Relaxed structures from a DFT study of HF adsorbed on bare Ge(100), with buckled dimers (p(2×2))

They can include metastable forms and reference structures, such as a clean host or a free molecule. Learned potentials proposed many of the starting structures, and made any amorphous part.

A slab (FGe56H17), relaxed in r2SCAN+rVV10 with the first 32 atoms held:
74
Lattice="11.3135 0 0 0 11.3135 0 0 0 27" pbc="T T F"
H 3.683 0.842 5.007
H 9.322 0.855 5
H 4.815 1.974 5.007
H 10.459 1.992 5
H 0.855 3.665 5
H 6.498 3.683 5.007
H 1.992 4.802 5
H 7.63 4.815 5.007
H 3.665 6.511 5
H 9.34 6.498 5.007
H 4.802 7.649 5
H 10.472 7.63 5.007
H 0.842 9.34 5.007
H 6.511 9.322 5
H 1.974 10.472 5.007
H 7.649 10.459 5
Ge 2.828 0 5.938
Ge 8.485 0 5.938
Ge 0 2.828 5.938
Ge 5.657 2.828 5.938
Ge 2.828 5.657 5.938
Ge 8.485 5.657 5.938
Ge 0 8.485 5.938
Ge 5.657 8.485 5.938
Ge 1.414 1.414 7.353
Ge 7.071 1.414 7.353
Ge 4.243 4.243 7.353
Ge 9.899 4.243 7.353
Ge 1.414 7.071 7.353
Ge 7.071 7.071 7.353
Ge 4.243 9.899 7.353
Ge 9.899 9.899 7.353
Ge 11.307 0.008 8.762
Ge 8.537 2.783 8.757
Ge 2.781 2.874 8.758
Ge 0 5.653 8.764
Ge 5.65 5.666 8.76
Ge 2.874 8.445 8.76
Ge 8.439 8.529 8.763
Ge 5.666 11.296 8.756
Ge 4.215 1.422 10.064
Ge 7.101 4.22 10.071
Ge 9.862 7.089 10.095
Ge 1.435 9.875 10.087
Ge 9.927 1.394 10.265
Ge 1.389 4.269 10.259
Ge 4.268 7.057 10.261
Ge 7.05 9.92 10.267
Ge 5.662 2.808 11.42
Ge 2.821 0.01 11.477
Ge 8.461 5.659 11.492
Ge 0 8.48 11.471
Ge 8.487 0.004 11.719
Ge 11.308 2.845 11.727
Ge 2.826 5.667 11.706
Ge 5.657 8.489 11.731
Ge 7.108 1.582 13.042
Ge 4.251 4.09 12.965
Ge 1.562 1.467 13.074
Ge 9.736 4.214 13.073
Ge 7.221 7.12 13.094
Ge 1.446 7.221 13.065
Ge 9.881 9.76 13.056
Ge 4.084 9.872 13.065
Ge 4.978 0.695 13.826
Ge 10.614 6.356 13.842
Ge 6.338 4.977 13.894
Ge 0.704 10.63 13.856
Ge 3.315 2.415 14.607
Ge 8.04 3.26 14.692
Ge 8.944 8.062 14.68
Ge 2.388 8.927 14.68
H 4.426 4.221 15.994
F 5.052 4.898 16.184
